Relaxed point defects in ScAl3C3 (R3m)

Each is one defect in a periodic cell, named by the atoms that it adds and removes. Nearby atoms may have rearranged, and its site needn't be the most stable one. Unless it was free, the lattice is the bulk crystal's, which may come from another functional.

C in place of one Sc atom (Al27C28Sc8, charge -2, atomic moments summing to 0.5 μB), loosely relaxed in r2SCAN:
63
Lattice="-1.6746 4.8343 -8.3917 -3.3493 3.8674 8.3917 5.0239 8.7017 0" pbc="T T T"
Sc -0.018 7.715 -8.347
Al -1.665 6.67 -6.285
Al 0.013 9.688 -6.221
Al 1.523 12.739 -6.184
C -1.662 6.771 -4.271
C 0 9.689 -4.22
C 1.662 12.585 -4.206
Al -0.007 7.744 -4.064
C 3.355 9.639 -4.142
Al -1.683 4.856 -3.974
Al 1.698 10.629 -3.907
Al -0.014 3.906 -2.168
Al -1.619 6.792 -2.218
Al 1.609 6.781 -2.183
Al -0.006 9.656 -2.164
Al 3.427 9.633 -2.06
Al 1.685 12.569 -2.146
C -0.011 2.027 -1.681
C -3.25 7.715 -1.722
C 3.241 7.705 -1.67
C -1.687 4.872 -1.614
C 1.648 4.857 -1.595
C -0.012 7.747 -1.573
C -1.694 10.64 -1.613
C 1.672 10.637 -1.602
C -0.012 13.57 -1.589
Sc -3.251 5.81 -0.074
Sc 0.007 5.819 0.023
Sc 3.31 5.827 -0.035
Sc -1.703 8.734 -0.011
Sc 1.692 8.737 -0.007
Sc 0.002 11.621 0.011
Sc -1.653 2.861 0.059
C 0.07 16.062 0.759
C 0.002 3.88 1.328
C -1.681 6.789 1.334
C 1.688 6.797 1.336
C 0.01 9.691 1.334
C -1.655 12.571 1.339
C 1.672 12.598 1.344
C -3.259 9.748 1.375
C 3.266 9.746 1.393
C -0.041 15.177 1.691
Al -3.265 7.9 2.141
Al -1.687 4.846 2.194
Al -0.001 7.777 2.178
Al -1.64 10.651 2.176
Al 1.64 10.663 2.226
Al -0.009 13.314 2.308
C -3.359 7.765 4.128
C -1.687 4.849 4.174
C 0.004 7.756 4.191
C -1.682 10.644 4.164
C 1.664 10.675 4.218
Al -1.683 8.721 4.429
Al -1.666 2.904 4.488
Al -3.363 5.826 4.485
Al -0.032 5.805 4.486
Al 1.658 8.772 4.541
Al -0.02 11.58 4.574
Al -0.025 7.745 6.248
Al -1.759 4.809 6.308
Al 1.679 10.79 6.389

C in place of one Al atom (Al26C28Sc9, charge +1), loosely relaxed in r2SCAN:
63
Lattice="-1.6746 4.8343 -8.3917 -3.3493 3.8674 8.3917 5.0239 8.7017 0" pbc="T T T"
Sc 1.687 10.635 -8.363
Al -1.661 6.708 -6.245
Al 0.029 9.649 -6.188
Al 1.728 12.597 -6.239
C -0.34 4.071 -4.196
C -1.676 4.831 -4.206
C -1.664 6.366 -4.197
C 0.017 9.661 -4.202
C 2.023 12.766 -4.189
Al -0.014 7.654 -3.919
Al 1.733 10.681 -3.906
Al 0.001 9.663 -2.168
Al -0.116 3.931 -2.096
Al -1.675 6.631 -2.095
Al 1.677 6.766 -2.142
Al 3.343 9.662 -2.149
Al 1.793 12.634 -2.092
C -0.007 1.958 -1.637
C 1.635 4.818 -1.622
C -3.331 7.713 -1.638
C -0.032 7.705 -1.622
C 3.344 7.731 -1.567
C -1.675 10.633 -1.591
C 1.674 10.666 -1.639
C 0.027 13.518 -1.638
C -1.669 4.835 -1.27
Sc -1.661 8.703 0.003
Sc 1.687 8.704 0.031
Sc -3.335 11.603 0.003
Sc 0.011 11.601 0.009
Sc -1.676 2.92 0.077
Sc -3.329 5.781 0.08
Sc -0.013 5.786 0.104
C -3.349 9.667 1.303
C 0.004 9.67 1.315
C 3.348 9.664 1.322
C -1.669 12.571 1.315
C -0.004 15.469 1.322
C 0.016 3.833 1.417
C -1.695 6.798 1.416
C 1.701 6.781 1.393
C 1.662 12.561 1.362
Al -3.392 7.772 2.147
Al -1.687 4.824 2.225
Al 0.001 7.765 2.204
Al -1.666 10.637 2.174
Al 1.661 10.634 2.191
Al -0.005 13.519 2.191
C -1.679 4.828 4.196
C 0.006 7.747 4.189
C -1.665 10.637 4.172
C 1.67 10.636 4.18
C 0.001 13.526 4.18
Al 0.004 5.8 4.445
Al -0.001 11.599 4.436
Al -1.665 2.824 4.479
Al -3.409 5.844 4.479
Al -1.748 8.726 4.472
Al 1.745 8.725 4.486
Al -1.668 4.834 6.225
Al -0.001 7.734 6.224
Al 1.667 10.629 6.242
Sc -3.343 3.864 8.37

Sc in place of one C atom (Al27C26Sc10, charge +1, atomic moments summing to 1.1 μB), relaxed in r2SCAN:
63
Lattice="-1.6746 4.8343 -8.3917 -3.3493 3.8674 8.3917 5.0239 8.7017 0" pbc="T T T"
Sc 0.015 7.737 -8.315
Al 0.01 9.682 -6.226
Al 1.677 12.57 -6.243
Sc 0.007 5.803 -5.499
C -1.637 6.75 -4.294
C -0.004 9.703 -4.227
C 1.649 12.554 -4.249
Al 1.673 10.627 -3.992
Al -1.76 4.784 -3.847
Al -0.006 7.841 -3.831
Al 3.333 9.667 -2.176
Al 1.621 12.537 -2.205
Al 0.014 3.858 -2.134
Al -1.678 6.783 -2.137
Al 1.679 6.772 -2.139
Al -0.016 9.722 -2.146
C -1.698 4.822 -1.705
C 1.687 4.827 -1.684
C -0.006 7.753 -1.685
C -0.025 1.935 -1.645
C -3.361 7.717 -1.639
C 3.338 7.732 -1.643
C -1.682 10.632 -1.553
C 1.664 10.641 -1.611
C -0.001 13.525 -1.614
Sc 0.057 11.634 -0.052
Sc 3.294 11.616 -0.096
Sc 1.66 14.448 -0.097
Sc 0.014 5.806 0.033
Sc 1.677 8.7 -0.003
Sc 5.007 8.692 0.008
Sc -1.654 8.71 0.069
C -0.015 3.94 1.286
C -1.619 6.72 1.285
C 1.688 6.771 1.312
C 0.083 9.654 1.304
C 3.29 9.676 1.275
C -1.643 12.642 1.304
C 1.695 12.579 1.285
C -0.014 15.418 1.274
Al -0.416 2.178 2.123
Al -3.338 7.242 2.136
Al -1.685 4.827 2.151
Al 0.018 7.734 2.165
Al 1.685 10.654 2.155
Al -1.23 10.887 2.154
Al 0.025 13.532 2.156
C -3.342 7.774 4.103
C -1.71 10.613 4.108
C -1.669 4.838 4.169
C 0.028 7.713 4.165
C 1.68 10.634 4.162
C 0.001 13.54 4.162
Al -0.012 5.795 4.407
Al 1.666 8.705 4.403
Al -1.69 2.914 4.481
Al -3.346 5.782 4.49
Al 0.009 11.609 4.465
Al -1.585 8.646 4.563
Al 0.037 7.694 6.248
Al 1.665 10.624 6.215
Al -1.663 4.841 6.274
Sc 0 9.667 8.388

Sc in place of one C atom (Al27C26Sc10, charge +3, atomic moments summing to 1.1 μB), loosely relaxed in r2SCAN:
63
Lattice="-1.6746 4.8343 -8.3917 -3.3493 3.8674 8.3917 5.0239 8.7017 0" pbc="T T T"
Sc 0.018 7.776 -8.36
Al 0.015 9.679 -6.217
Al 1.687 12.573 -6.236
Sc -0.002 5.8 -5.472
C -1.641 6.751 -4.289
C 1.648 12.552 -4.25
C -0.003 9.704 -4.226
Al 1.673 10.629 -4.001
Al -1.77 4.779 -3.837
Al -0.004 7.847 -3.826
Al -0.014 9.732 -2.151
Al 3.324 9.674 -2.181
Al 1.613 12.532 -2.207
Al 0.006 3.864 -2.139
Al -1.675 6.775 -2.137
Al 1.674 6.769 -2.127
C -1.702 4.819 -1.7
C 1.691 4.816 -1.661
C -0.01 7.76 -1.664
C -0.004 1.929 -1.625
C -3.357 7.733 -1.627
C 3.346 7.732 -1.615
C 1.667 10.642 -1.598
C 0.001 13.525 -1.598
C -1.683 10.631 -1.521
Sc 0.055 11.631 -0.056
Sc 3.292 11.617 -0.099
Sc 1.662 14.439 -0.098
Sc 0.015 5.806 0.04
Sc -1.624 8.693 0.038
Sc 1.684 8.702 0.002
Sc 4.985 8.675 -0.042
Sc -1.669 14.506 -0.003
C -0.02 3.925 1.265
C -1.633 6.722 1.264
C 1.68 6.772 1.296
C 0.069 9.662 1.298
C 3.303 9.68 1.268
C -1.644 12.636 1.299
C 1.684 12.575 1.287
C -0.014 15.425 1.269
Al -0.429 2.195 2.146
Al -3.336 7.238 2.141
Al -1.256 10.879 2.146
Al -1.692 4.824 2.151
Al 0.016 7.739 2.175
Al 1.683 10.652 2.16
Al 0.02 13.536 2.16
C -3.346 7.773 4.102
C -1.708 10.616 4.106
C -1.665 4.838 4.16
C 0.03 7.712 4.166
C 1.681 10.631 4.164
C 0.002 13.542 4.165
Al -0.006 5.796 4.373
Al 1.669 8.701 4.391
Al -1.695 2.918 4.497
Al -3.342 5.775 4.495
Al 0.018 11.612 4.47
Al -1.578 8.644 4.565
Al -1.643 4.85 6.247
Al 0.049 7.689 6.24
Al 1.667 10.609 6.211

Sc in place of one C atom (Al27C26Sc10, charge +5), loosely relaxed in r2SCAN:
63
Lattice="-1.6746 4.8343 -8.3917 -3.3493 3.8674 8.3917 5.0239 8.7017 0" pbc="T T T"
Al 0.023 9.677 -6.212
Al 1.696 12.577 -6.234
Sc -0.041 5.797 -5.47
C -1.633 6.745 -4.29
C 1.642 12.549 -4.252
C 0 9.711 -4.225
Al 1.674 10.631 -4.036
Al -1.791 4.769 -3.824
Al -0.004 7.867 -3.812
Al -0.004 9.749 -2.16
Al 3.303 9.683 -2.19
Al 1.595 12.518 -2.216
Al -0.003 3.874 -2.146
Al -1.671 6.768 -2.134
Al 1.667 6.761 -2.112
C -1.71 4.817 -1.703
C 1.693 4.803 -1.655
C -0.012 7.765 -1.653
C 0.003 1.931 -1.63
C -3.359 7.738 -1.639
C 3.349 7.734 -1.617
C 1.668 10.64 -1.566
C 0.006 13.524 -1.568
C -1.675 10.638 -1.507
Sc 0.055 11.625 -0.069
Sc 3.298 11.611 -0.127
Sc 1.664 14.442 -0.115
Sc 1.698 2.961 -0.021
Sc -1.612 8.689 -0.007
Sc 1.691 8.703 0.006
Sc 0.021 5.804 0.058
C 0.012 3.905 1.269
C -1.624 6.749 1.262
C 1.685 6.77 1.289
C 0.061 9.661 1.305
C 3.352 9.675 1.284
C -1.646 12.617 1.313
C 1.696 12.577 1.287
C -0.002 15.452 1.284
Al -0.53 2.265 2.212
Al -1.697 4.826 2.158
Al -3.326 7.151 2.173
Al 0.029 7.741 2.179
Al 1.679 10.672 2.169
Al -1.241 10.878 2.152
Al 0.041 13.52 2.172
C -3.351 7.793 4.084
C -1.741 10.601 4.087
C -1.663 4.842 4.16
C 0.035 7.711 4.166
C 1.677 10.631 4.165
C 0 13.538 4.168
Al 0.001 5.8 4.354
Al 1.671 8.7 4.357
Al -1.714 2.928 4.542
Al -3.345 5.764 4.521
Al 0.01 11.607 4.483
Al -1.566 8.636 4.563
Al -1.624 4.864 6.244
Al 0.07 7.691 6.228
Al 1.66 10.582 6.204
Sc 1.625 12.537 8.282
Sc 0.003 9.673 8.385

Sc in place of one C atom (Al27C26Sc10, charge -1), relaxed in r2SCAN:
63
Lattice="-1.6746 4.8343 -8.3917 -3.3493 3.8674 8.3917 5.0239 8.7017 0" pbc="T T T"
Sc 1.674 10.639 -8.359
Sc -1.672 4.836 -8.286
Sc 0.016 7.72 -8.249
Al -0.001 9.681 -6.205
Al 1.677 12.571 -6.218
Sc -0.002 5.802 -5.472
C -1.645 6.755 -4.258
C -0.008 9.701 -4.199
C 3.346 9.672 -4.201
C 1.647 12.553 -4.215
Al 1.669 10.624 -3.945
Al -1.759 4.788 -3.822
Al -0.011 7.834 -3.808
Al 1.627 12.54 -2.171
Al 0.015 3.846 -2.105
Al -1.687 6.792 -2.106
Al 1.679 6.773 -2.119
Al -0.02 9.709 -2.109
Al 3.345 9.662 -2.14
C -1.696 4.823 -1.681
C 1.68 4.832 -1.669
C -0.005 7.744 -1.669
C -0.031 1.933 -1.611
C -3.368 7.713 -1.609
C 3.335 7.73 -1.631
C -1.683 10.633 -1.563
C 1.66 10.636 -1.602
C -0.005 13.525 -1.605
Sc 0.014 5.81 0.045
Sc 1.679 8.7 0.027
Sc 0.059 11.632 -0.019
Sc 3.29 11.625 -0.048
Sc 1.664 14.44 -0.05
Sc -1.678 8.722 0.139
C -0.019 3.956 1.315
C -1.606 6.708 1.318
C 0.09 9.646 1.343
C 3.286 9.673 1.301
C 1.689 12.576 1.305
C -1.649 12.653 1.34
C -0.023 15.405 1.295
C 1.693 6.774 1.366
Al -0.404 2.189 2.146
Al -3.33 7.262 2.147
Al -1.682 4.829 2.169
Al 0.014 7.728 2.187
Al 1.689 10.646 2.175
Al -1.25 10.876 2.167
Al 0.016 13.538 2.175
C -3.345 7.77 4.133
C -1.709 10.615 4.134
C -1.67 4.839 4.2
C 0.024 7.713 4.193
C 1.675 10.631 4.191
Al 1.661 8.704 4.449
Al -1.691 2.914 4.49
Al -3.347 5.785 4.491
Al -0.016 5.794 4.467
Al 0.005 11.606 4.482
Al -1.594 8.646 4.586
Al -1.676 4.836 6.319
Al 0.025 7.699 6.283
Al 1.666 10.636 6.253

Sc in place of one C atom (Al27C26Sc10, charge +2, atomic moments summing to 0.6 μB), loosely relaxed in r2SCAN:
63
Lattice="-1.6746 4.8343 -8.3917 -3.3493 3.8674 8.3917 5.0239 8.7017 0" pbc="T T T"
Sc 0.021 7.747 -8.334
Al 0.018 9.678 -6.223
Al 1.683 12.57 -6.239
Sc 0.004 5.804 -5.482
C -1.642 6.752 -4.289
C -0.004 9.703 -4.226
C 1.65 12.553 -4.249
Al 1.673 10.628 -3.999
Al -1.763 4.783 -3.839
Al -0.005 7.843 -3.827
Al 3.328 9.67 -2.18
Al 1.617 12.535 -2.205
Al 0.013 3.862 -2.134
Al -1.675 6.78 -2.132
Al 1.677 6.771 -2.134
Al -0.016 9.73 -2.147
C -1.699 4.82 -1.701
C 1.692 4.821 -1.673
C -0.007 7.76 -1.674
C -0.016 1.933 -1.642
C -3.36 7.725 -1.636
C 3.341 7.732 -1.628
C 1.666 10.642 -1.604
C 0 13.525 -1.605
C -1.684 10.631 -1.526
Sc 3.294 11.615 -0.099
Sc 1.66 14.444 -0.096
Sc 0.015 5.806 0.041
Sc 1.676 8.701 -0.002
Sc 4.985 8.674 -0.031
Sc 0.055 11.635 -0.049
Sc -1.647 8.711 0.062
C -0.021 3.929 1.279
C -1.629 6.715 1.276
C 1.683 6.771 1.301
C 0.085 9.658 1.297
C 3.3 9.681 1.277
C -1.635 12.648 1.296
C 1.694 12.578 1.292
C -0.011 15.424 1.274
Al -0.419 2.184 2.133
Al -3.338 7.244 2.136
Al -1.252 10.882 2.142
Al -1.69 4.824 2.153
Al 0.017 7.741 2.168
Al 1.682 10.654 2.158
Al 0.024 13.533 2.158
C -3.344 7.772 4.104
C -1.71 10.614 4.108
C -1.668 4.837 4.166
C 0.029 7.712 4.165
C 1.681 10.632 4.162
C 0.002 13.542 4.162
Al -0.009 5.795 4.38
Al 1.668 8.702 4.394
Al -1.693 2.915 4.493
Al -3.345 5.78 4.495
Al 0.012 11.61 4.458
Al -1.582 8.646 4.565
Al 0.044 7.689 6.244
Al 1.665 10.615 6.211
Al -1.653 4.847 6.259
Sc 0 9.665 8.384

Sc in place of one C atom (Al27C26Sc10, charge +4, atomic moments summing to 0.6 μB), loosely relaxed in r2SCAN:
63
Lattice="-1.6746 4.8343 -8.3917 -3.3493 3.8674 8.3917 5.0239 8.7017 0" pbc="T T T"
Al 0.011 9.68 -6.215
Al 1.688 12.574 -6.234
Sc -0.018 5.794 -5.499
C -1.63 6.741 -4.295
C 1.641 12.549 -4.251
C -0.006 9.705 -4.226
Al 1.67 10.628 -4.013
Al -1.783 4.772 -3.833
Al -0.006 7.853 -3.821
Al -0.013 9.741 -2.158
Al 3.316 9.684 -2.18
Al 1.603 12.528 -2.213
Al -0.003 3.87 -2.142
Al -1.675 6.766 -2.14
Al 1.667 6.765 -2.118
C -1.71 4.815 -1.7
C 1.691 4.808 -1.657
C -0.015 7.764 -1.66
C 0 1.931 -1.627
C -3.354 7.735 -1.63
C 3.348 7.733 -1.62
C 1.664 10.643 -1.583
C -0.001 13.524 -1.582
C -1.684 10.631 -1.509
Sc 0.044 11.623 -0.066
Sc 3.291 11.621 -0.105
Sc 1.665 14.437 -0.103
Sc 1.683 2.955 0.003
Sc 0.017 5.806 0.047
Sc -1.619 8.677 0.011
Sc 1.688 8.707 0.01
Sc -1.664 14.509 0.003
C -0.014 3.93 1.26
C -1.626 6.723 1.26
C 1.684 6.773 1.291
C 0.048 9.661 1.31
C 3.318 9.677 1.273
C -1.655 12.612 1.315
C 1.682 12.574 1.284
C -0.007 15.44 1.281
Al -0.432 2.213 2.148
Al -3.318 7.221 2.147
Al -1.694 4.821 2.152
Al 0.017 7.734 2.176
Al 1.69 10.663 2.166
Al -1.204 10.903 2.181
Al 0.034 13.534 2.169
C -3.35 7.787 4.095
C -1.721 10.609 4.1
C -1.666 4.838 4.158
C 0.029 7.71 4.165
C 1.676 10.63 4.164
C -0.001 13.539 4.167
Al -0.007 5.797 4.359
Al 1.666 8.7 4.378
Al -1.699 2.918 4.497
Al -3.345 5.773 4.498
Al 0.019 11.613 4.506
Al -1.576 8.639 4.568
Al -1.638 4.852 6.239
Al 0.057 7.686 6.232
Al 1.673 10.599 6.211
Sc 1.647 12.553 8.334

Al in place of one C atom (Al28C26Sc9, charge -1), relaxed in r2SCAN:
63
Lattice="-1.6746 4.8343 -8.3917 -3.3493 3.8674 8.3917 5.0239 8.7017 0" pbc="T T T"
Sc 1.672 10.631 -8.366
Sc 0.011 7.8 -8.332
Sc 3.307 13.505 -8.341
Al 0 9.687 -6.214
Al 1.668 12.565 -6.23
C -1.706 6.797 -4.186
C 0.003 9.669 -4.226
C 1.69 12.576 -4.243
Al -1.65 4.848 -4.046
Al -0.007 7.728 -4.003
Al 1.677 10.633 -3.954
Al 0.002 3.875 -2.153
Al -1.668 6.765 -2.154
Al 1.658 6.759 -2.152
Al -0.001 9.65 -2.17
Al 1.706 12.583 -2.208
Al 3.332 9.67 -2.138
C -0.036 1.941 -1.604
C -1.675 4.835 -1.6
C 1.668 4.836 -1.611
C -3.365 7.702 -1.598
C -0.005 7.73 -1.608
C 3.334 7.73 -1.616
C -1.652 10.648 -1.605
C 1.658 10.649 -1.63
C 0.007 13.514 -1.631
Sc 0.047 11.625 -0.063
Sc 0.002 5.799 0.024
Sc 1.676 8.694 0.023
Sc 3.334 11.624 -0.031
Sc 1.689 14.471 -0.032
Sc -1.609 8.674 0.057
C -0.043 3.937 1.335
C -1.633 6.697 1.338
C 1.686 6.771 1.345
C 0.081 9.668 1.324
C 3.275 9.693 1.31
C -1.629 12.64 1.32
C 1.684 12.572 1.321
C -0.013 15.393 1.306
Al -3.355 9.667 1.773
Al -0.341 2.14 2.236
Al -1.679 4.831 2.193
Al -3.338 7.337 2.234
Al 0.02 7.724 2.179
Al 1.676 10.647 2.174
Al -1.322 10.84 2.219
Al 0.016 13.529 2.172
C -1.674 4.834 4.211
C -3.336 7.695 4.204
C 0.005 7.733 4.167
C -1.654 10.644 4.193
C 1.676 10.64 4.187
C 0.007 13.533 4.186
Al -1.679 8.697 4.396
Al 1.676 8.703 4.44
Al -1.705 2.924 4.548
Al -3.344 5.765 4.549
Al -0.011 5.793 4.472
Al 0.017 11.612 4.511
Al -0.014 7.741 6.223
Al 1.665 10.618 6.255
Al -1.667 4.838 6.357
